Relaxed structures from a DFT study of the reaction H* + H* → H2(g) (recombinative desorption) at neighbouring atoms of two dimers in one row (Ge-H and Ge-H) on otherwise clean Si(001)-2×1, with its top layer of Ge

They can include metastable forms and reference structures, such as a clean host or a free molecule. Learned potentials proposed many of the starting structures, and made any amorphous part.

A slab (Ge16H34Si96), relaxed in r2SCAN+rVV10 with the first 64 atoms held:
146
Lattice="15.3748 0 0 0 15.3748 0 0 0 22.5" pbc="T T F"
H 1.922 0.789 6
H 5.766 0.789 6
H 9.609 0.789 6
H 13.453 0.789 6
H 1.922 3.055 6
H 5.766 3.055 6
H 9.609 3.055 6
H 13.453 3.055 6
H 1.922 4.633 6
H 5.766 4.633 6
H 9.609 4.633 6
H 13.453 4.633 6
H 1.922 6.899 6
H 5.766 6.899 6
H 9.609 6.899 6
H 13.453 6.899 6
H 1.922 8.476 6
H 5.766 8.476 6
H 9.609 8.476 6
H 13.453 8.476 6
H 1.922 10.742 6
H 5.766 10.742 6
H 9.609 10.742 6
H 13.453 10.742 6
H 1.922 12.32 6
H 5.766 12.32 6
H 9.609 12.32 6
H 13.453 12.32 6
H 1.922 14.586 6
H 5.766 14.586 6
H 9.609 14.586 6
H 13.453 14.586 6
Si 1.922 1.922 6.968
Si 5.766 1.922 6.968
Si 9.609 1.922 6.968
Si 13.453 1.922 6.968
Si 1.922 5.766 6.968
Si 5.766 5.766 6.968
Si 9.609 5.766 6.968
Si 13.453 5.766 6.968
Si 1.922 9.609 6.968
Si 5.766 9.609 6.968
Si 9.609 9.609 6.968
Si 13.453 9.609 6.968
Si 1.922 13.453 6.968
Si 5.766 13.453 6.968
Si 9.609 13.453 6.968
Si 13.453 13.453 6.968
Si 0 1.922 8.327
Si 3.844 1.922 8.327
Si 7.687 1.922 8.327
Si 11.531 1.922 8.327
Si 0 5.766 8.327
Si 3.844 5.766 8.327
Si 7.687 5.766 8.327
Si 11.531 5.766 8.327
Si 0 9.609 8.327
Si 3.844 9.609 8.327
Si 7.687 9.609 8.327
Si 11.531 9.609 8.327
Si 0 13.453 8.327
Si 3.844 13.453 8.327
Si 7.687 13.453 8.327
Si 11.531 13.453 8.327
Si 3.861 0.001 9.683
Si 7.635 0 9.682
Si 11.546 0.002 9.678
Si 15.334 0.003 9.675
Si 3.891 3.842 9.682
Si 7.675 3.84 9.683
Si 11.578 3.842 9.689
Si 15.353 3.844 9.69
Si 3.864 7.686 9.685
Si 7.658 7.696 9.698
Si 11.557 7.69 9.684
Si 15.333 7.684 9.68
Si 3.889 11.531 9.683
Si 7.662 11.53 9.678
Si 11.566 11.529 9.688
Si 15.354 11.528 9.685
Si 1.903 0.001 10.962
Si 9.59 0.016 10.956
Si 1.942 3.845 10.963
Si 9.628 3.855 10.971
Si 1.904 7.684 10.963
Si 9.618 7.703 10.987
Si 1.939 11.529 10.963
Si 9.61 11.525 10.967
Si 5.742 0 11.121
Si 13.439 0.014 11.098
Si 5.787 3.838 11.111
Si 13.468 3.852 11.133
Si 5.75 7.683 11.118
Si 13.445 7.666 11.114
Si 5.782 11.529 11.119
Si 13.463 11.514 11.118
Si 1.922 1.922 12.298
Si 9.605 1.926 12.312
Si 1.919 5.764 12.305
Si 9.654 5.774 12.295
Si 1.921 9.607 12.298
Si 9.594 9.638 12.345
Si 1.922 13.454 12.296
Si 9.546 13.461 12.266
Si 5.766 1.924 12.518
Si 13.454 1.917 12.516
Si 5.763 5.755 12.505
Si 13.416 5.763 12.544
Si 5.753 9.601 12.512
Si 13.462 9.588 12.509
Si 5.763 13.455 12.514
Si 13.494 13.461 12.469
Si 7.779 5.813 13.743
Si 11.478 13.461 13.691
Si 0.075 1.791 13.792
Si 7.756 1.792 13.81
Si 11.463 2.049 13.806
Si 3.769 2.053 13.792
Si 3.773 5.633 13.792
Si 11.415 5.761 13.825
Si 0.06 5.893 13.787
Si 11.493 9.378 13.812
Si 0.075 9.461 13.793
Si 7.744 9.55 13.788
Si 3.764 9.734 13.791
Si 3.768 13.323 13.788
Si 0.081 13.583 13.793
Si 7.759 13.558 13.784
Ge 2.91 0 14.6
Ge 10.507 0.043 14.627
Ge 0.93 3.847 14.6
Ge 8.691 3.811 14.62
Ge 2.909 7.681 14.605
Ge 10.71 11.438 14.62
Ge 0.925 11.519 14.595
Ge 8.243 11.549 14.97
Ge 8.464 7.67 15.081
Ge 0.527 0.001 15.409
Ge 3.313 3.843 15.406
Ge 11.062 3.879 15.369
Ge 11 7.601 15.374
Ge 0.525 7.674 15.41
Ge 3.307 11.53 15.4
Ge 8.133 15.351 15.411
H 7.717 7.637 16.428
H 7.944 11.561 16.474

A slab (Ge16H34Si96), relaxed in r2SCAN+rVV10 with the first 64 atoms held:
146
Lattice="15.3748 0 0 0 15.3748 0 0 0 25" pbc="T T F"
H 1.922 0.789 6
H 5.766 0.789 6
H 9.609 0.789 6
H 13.453 0.789 6
H 1.922 3.055 6
H 5.766 3.055 6
H 9.609 3.055 6
H 13.453 3.055 6
H 1.922 4.633 6
H 5.766 4.633 6
H 9.609 4.633 6
H 13.453 4.633 6
H 1.922 6.899 6
H 5.766 6.899 6
H 9.609 6.899 6
H 13.453 6.899 6
H 1.922 8.476 6
H 5.766 8.476 6
H 9.609 8.476 6
H 13.453 8.476 6
H 1.922 10.742 6
H 5.766 10.742 6
H 9.609 10.742 6
H 13.453 10.742 6
H 1.922 12.32 6
H 5.766 12.32 6
H 9.609 12.32 6
H 13.453 12.32 6
H 1.922 14.586 6
H 5.766 14.586 6
H 9.609 14.586 6
H 13.453 14.586 6
Si 1.922 1.922 6.968
Si 5.766 1.922 6.968
Si 9.609 1.922 6.968
Si 13.453 1.922 6.968
Si 1.922 5.766 6.968
Si 5.766 5.766 6.968
Si 9.609 5.766 6.968
Si 13.453 5.766 6.968
Si 1.922 9.609 6.968
Si 5.766 9.609 6.968
Si 9.609 9.609 6.968
Si 13.453 9.609 6.968
Si 1.922 13.453 6.968
Si 5.766 13.453 6.968
Si 9.609 13.453 6.968
Si 13.453 13.453 6.968
Si 0 1.922 8.327
Si 3.844 1.922 8.327
Si 7.687 1.922 8.327
Si 11.531 1.922 8.327
Si 0 5.766 8.327
Si 3.844 5.766 8.327
Si 7.687 5.766 8.327
Si 11.531 5.766 8.327
Si 0 9.609 8.327
Si 3.844 9.609 8.327
Si 7.687 9.609 8.327
Si 11.531 9.609 8.327
Si 0 13.453 8.327
Si 3.844 13.453 8.327
Si 7.687 13.453 8.327
Si 11.531 13.453 8.327
Si 3.861 0.001 9.683
Si 7.635 0 9.682
Si 11.546 0.002 9.678
Si 15.334 0.003 9.675
Si 3.89 3.842 9.682
Si 7.675 3.84 9.683
Si 11.578 3.842 9.689
Si 15.352 3.844 9.69
Si 3.863 7.686 9.685
Si 7.657 7.696 9.697
Si 11.558 7.69 9.684
Si 15.333 7.684 9.68
Si 3.889 11.531 9.683
Si 7.662 11.53 9.678
Si 11.566 11.529 9.688
Si 15.354 11.529 9.685
Si 1.904 0.003 10.962
Si 9.59 0.015 10.955
Si 1.942 3.846 10.963
Si 9.628 3.855 10.971
Si 1.904 7.684 10.964
Si 9.618 7.703 10.986
Si 1.939 11.53 10.963
Si 9.61 11.525 10.966
Si 5.742 0 11.121
Si 13.439 0.014 11.098
Si 5.787 3.838 11.111
Si 13.467 3.852 11.134
Si 5.75 7.683 11.118
Si 13.445 7.666 11.114
Si 5.782 11.529 11.119
Si 13.462 11.515 11.118
Si 1.921 1.923 12.298
Si 9.606 1.925 12.312
Si 1.918 5.764 12.306
Si 9.654 5.773 12.295
Si 1.921 9.608 12.298
Si 9.594 9.638 12.344
Si 1.922 13.455 12.296
Si 9.546 13.46 12.266
Si 5.766 1.924 12.518
Si 13.454 1.917 12.517
Si 5.762 5.755 12.506
Si 13.415 5.764 12.545
Si 5.753 9.6 12.513
Si 13.462 9.588 12.509
Si 5.762 13.455 12.514
Si 13.494 13.461 12.47
Si 7.779 5.814 13.744
Si 11.478 13.462 13.691
Si 0.075 1.792 13.793
Si 7.756 1.793 13.809
Si 11.463 2.05 13.807
Si 3.768 2.052 13.792
Si 3.772 5.631 13.794
Si 11.414 5.765 13.827
Si 0.059 5.892 13.788
Si 11.493 9.378 13.812
Si 0.076 9.461 13.793
Si 7.745 9.551 13.788
Si 3.763 9.732 13.791
Si 3.768 13.321 13.789
Si 0.081 13.583 13.794
Si 7.758 13.558 13.785
Ge 2.91 -0.001 14.6
Ge 10.505 0.044 14.627
Ge 0.928 3.847 14.603
Ge 8.692 3.812 14.62
Ge 2.909 7.679 14.606
Ge 10.708 11.439 14.618
Ge 0.925 11.519 14.596
Ge 8.242 11.549 14.97
Ge 8.466 7.671 15.082
Ge 0.528 0.001 15.409
Ge 3.312 3.841 15.408
Ge 11.062 3.879 15.37
Ge 11.004 7.603 15.381
Ge 0.525 7.674 15.41
Ge 3.307 11.528 15.401
Ge 8.132 15.352 15.41
H 7.717 7.64 16.427
H 7.944 11.56 16.475

A slab (Ge16H36Si96), relaxed in r2SCAN+rVV10 with the first 64 atoms held:
148
Lattice="15.3748 0 0 0 15.3748 0 0 0 25" pbc="T T F"
H 1.922 0.789 6
H 5.766 0.789 6
H 9.609 0.789 6
H 13.453 0.789 6
H 1.922 3.055 6
H 5.766 3.055 6
H 9.609 3.055 6
H 13.453 3.055 6
H 1.922 4.633 6
H 5.766 4.633 6
H 9.609 4.633 6
H 13.453 4.633 6
H 1.922 6.899 6
H 5.766 6.899 6
H 9.609 6.899 6
H 13.453 6.899 6
H 1.922 8.476 6
H 5.766 8.476 6
H 9.609 8.476 6
H 13.453 8.476 6
H 1.922 10.742 6
H 5.766 10.742 6
H 9.609 10.742 6
H 13.453 10.742 6
H 1.922 12.32 6
H 5.766 12.32 6
H 9.609 12.32 6
H 13.453 12.32 6
H 1.922 14.586 6
H 5.766 14.586 6
H 9.609 14.586 6
H 13.453 14.586 6
Si 1.922 1.922 6.968
Si 5.766 1.922 6.968
Si 9.609 1.922 6.968
Si 13.453 1.922 6.968
Si 1.922 5.766 6.968
Si 5.766 5.766 6.968
Si 9.609 5.766 6.968
Si 13.453 5.766 6.968
Si 1.922 9.609 6.968
Si 5.766 9.609 6.968
Si 9.609 9.609 6.968
Si 13.453 9.609 6.968
Si 1.922 13.453 6.968
Si 5.766 13.453 6.968
Si 9.609 13.453 6.968
Si 13.453 13.453 6.968
Si 0 1.922 8.327
Si 3.844 1.922 8.327
Si 7.687 1.922 8.327
Si 11.531 1.922 8.327
Si 0 5.766 8.327
Si 3.844 5.766 8.327
Si 7.687 5.766 8.327
Si 11.531 5.766 8.327
Si 0 9.609 8.327
Si 3.844 9.609 8.327
Si 7.687 9.609 8.327
Si 11.531 9.609 8.327
Si 0 13.453 8.327
Si 3.844 13.453 8.327
Si 7.687 13.453 8.327
Si 11.531 13.453 8.327
Si 3.863 0 9.687
Si 7.639 0.001 9.686
Si 11.544 0.003 9.682
Si 15.328 0.002 9.682
Si 3.89 3.842 9.682
Si 7.674 3.84 9.682
Si 11.579 3.842 9.686
Si 15.356 3.844 9.687
Si 3.861 7.688 9.687
Si 7.646 7.687 9.684
Si 11.552 7.686 9.679
Si 15.327 7.687 9.684
Si 3.892 11.532 9.684
Si 7.667 11.532 9.679
Si 11.572 11.531 9.684
Si 15.358 11.531 9.686
Si 1.902 0.001 10.963
Si 9.59 0.002 10.966
Si 1.941 3.845 10.964
Si 9.628 3.843 10.966
Si 1.901 7.688 10.965
Si 9.599 7.691 10.959
Si 1.943 11.532 10.965
Si 9.62 11.527 10.96
Si 13.431 0.007 11.111
Si 5.787 3.835 11.112
Si 13.471 3.849 11.127
Si 5.751 7.69 11.119
Si 13.433 7.682 11.119
Si 5.786 11.536 11.12
Si 13.467 11.528 11.118
Si 5.747 15.37 11.128
Si 1.921 1.923 12.299
Si 9.607 1.922 12.313
Si 1.92 5.766 12.302
Si 9.645 5.766 12.279
Si 1.923 9.61 12.302
Si 9.609 9.609 12.282
Si 1.923 13.455 12.301
Si 9.573 13.453 12.28
Si 5.765 1.922 12.521
Si 13.452 1.921 12.519
Si 5.752 5.758 12.501
Si 13.437 5.766 12.529
Si 5.766 9.611 12.515
Si 13.453 9.607 12.515
Si 5.781 13.452 12.53
Si 13.465 13.459 12.499
Si 7.772 5.788 13.734
Si 11.447 13.428 13.735
Si 0.074 1.792 13.793
Si 7.755 1.782 13.813
Si 3.766 2.05 13.794
Si 11.462 2.061 13.811
Si 3.768 5.633 13.796
Si 11.429 5.683 13.797
Si 0.068 5.894 13.791
Si 0.073 9.476 13.793
Si 7.785 9.609 13.758
Si 11.434 9.607 13.757
Si 3.772 9.739 13.794
Si 3.775 13.323 13.792
Si 7.789 13.534 13.799
Si 0.075 13.582 13.793
Ge 10.537 0.048 14.632
Ge 0.93 3.845 14.605
Ge 8.687 3.793 14.628
Ge 2.912 7.688 14.603
Ge 0.932 11.528 14.602
Ge 2.908 15.371 14.603
Ge 8.397 7.687 15.033
Ge 10.887 7.66 15.017
Ge 10.821 11.528 15.033
Ge 8.331 11.556 15.017
Ge 0.524 0 15.407
Ge 3.312 3.841 15.41
Ge 11.062 3.869 15.405
Ge 0.529 7.683 15.405
Ge 3.315 11.533 15.406
Ge 8.158 15.348 15.406
H 7.805 7.656 16.448
H 11.412 11.56 16.449
H 11.417 7.688 16.458
H 7.8 11.528 16.458

A slab (Ge16H34Si96), relaxed in r2SCAN+rVV10 with the first 64 atoms held:
146
Lattice="15.3748 0 0 0 15.3748 0 0 0 25" pbc="T T F"
H 1.922 0.789 6
H 5.766 0.789 6
H 9.609 0.789 6
H 13.453 0.789 6
H 1.922 3.055 6
H 5.766 3.055 6
H 9.609 3.055 6
H 13.453 3.055 6
H 1.922 4.633 6
H 5.766 4.633 6
H 9.609 4.633 6
H 13.453 4.633 6
H 1.922 6.899 6
H 5.766 6.899 6
H 9.609 6.899 6
H 13.453 6.899 6
H 1.922 8.476 6
H 5.766 8.476 6
H 9.609 8.476 6
H 13.453 8.476 6
H 1.922 10.742 6
H 5.766 10.742 6
H 9.609 10.742 6
H 13.453 10.742 6
H 1.922 12.32 6
H 5.766 12.32 6
H 9.609 12.32 6
H 13.453 12.32 6
H 1.922 14.586 6
H 5.766 14.586 6
H 9.609 14.586 6
H 13.453 14.586 6
Si 1.922 1.922 6.968
Si 5.766 1.922 6.968
Si 9.609 1.922 6.968
Si 13.453 1.922 6.968
Si 1.922 5.766 6.968
Si 5.766 5.766 6.968
Si 9.609 5.766 6.968
Si 13.453 5.766 6.968
Si 1.922 9.609 6.968
Si 5.766 9.609 6.968
Si 9.609 9.609 6.968
Si 13.453 9.609 6.968
Si 1.922 13.453 6.968
Si 5.766 13.453 6.968
Si 9.609 13.453 6.968
Si 13.453 13.453 6.968
Si 0 1.922 8.327
Si 3.844 1.922 8.327
Si 7.687 1.922 8.327
Si 11.531 1.922 8.327
Si 0 5.766 8.327
Si 3.844 5.766 8.327
Si 7.687 5.766 8.327
Si 11.531 5.766 8.327
Si 0 9.609 8.327
Si 3.844 9.609 8.327
Si 7.687 9.609 8.327
Si 11.531 9.609 8.327
Si 0 13.453 8.327
Si 3.844 13.453 8.327
Si 7.687 13.453 8.327
Si 11.531 13.453 8.327
Si 3.861 0 9.685
Si 7.638 0.001 9.684
Si 11.542 0.002 9.682
Si 15.328 0.001 9.681
Si 3.888 3.842 9.68
Si 7.671 3.841 9.679
Si 11.577 3.842 9.686
Si 15.356 3.843 9.685
Si 3.861 7.687 9.685
Si 7.651 7.689 9.689
Si 11.551 7.688 9.682
Si 15.328 7.686 9.683
Si 3.893 11.532 9.683
Si 7.671 11.531 9.683
Si 11.571 11.53 9.688
Si 15.36 11.531 9.684
Si 1.901 0 10.963
Si 9.588 0.001 10.965
Si 1.941 3.843 10.963
Si 9.623 3.845 10.964
Si 1.902 7.687 10.963
Si 9.605 7.699 10.975
Si 1.944 11.532 10.964
Si 9.623 11.53 10.975
Si 13.431 0.007 11.109
Si 5.783 3.834 11.107
Si 13.472 3.844 11.123
Si 5.75 7.689 11.117
Si 13.434 7.68 11.117
Si 5.785 11.537 11.118
Si 13.471 11.529 11.115
Si 5.744 15.371 11.124
Si 1.92 1.921 12.299
Si 9.605 1.925 12.306
Si 1.92 5.765 12.3
Si 9.639 5.769 12.286
Si 1.923 9.609 12.299
Si 9.601 9.616 12.317
Si 1.925 13.454 12.301
Si 9.569 13.457 12.293
Si 5.763 1.922 12.517
Si 13.451 1.919 12.517
Si 5.747 5.754 12.494
Si 13.443 5.762 12.522
Si 5.757 9.61 12.511
Si 13.467 9.607 12.508
Si 5.778 13.454 12.526
Si 13.472 13.46 12.496
Si 7.761 5.782 13.732
Si 11.462 13.421 13.739
Si 0.073 1.79 13.793
Si 7.753 1.777 13.806
Si 3.767 2.051 13.792
Si 11.456 2.051 13.799
Si 3.767 5.633 13.793
Si 11.441 5.656 13.788
Si 0.07 5.892 13.79
Si 0.079 9.475 13.794
Si 7.76 9.61 13.769
Si 11.467 9.61 13.769
Si 3.768 9.741 13.793
Si 3.775 13.323 13.79
Si 7.778 13.544 13.798
Si 0.078 13.583 13.794
Ge 10.539 0.035 14.621
Ge 0.932 3.842 14.603
Ge 8.681 3.788 14.625
Ge 2.911 7.687 14.601
Ge 0.933 11.528 14.602
Ge 2.912 15.372 14.603
Ge 10.876 7.648 14.97
Ge 8.379 7.682 15.028
Ge 10.809 11.529 15.029
Ge 8.299 11.562 15.015
Ge 0.529 0 15.409
Ge 3.315 3.841 15.408
Ge 11.058 3.852 15.401
Ge 0.528 7.681 15.407
Ge 3.315 11.534 15.406
Ge 8.162 15.351 15.408
H 7.812 7.642 16.453
H 7.776 11.543 16.458
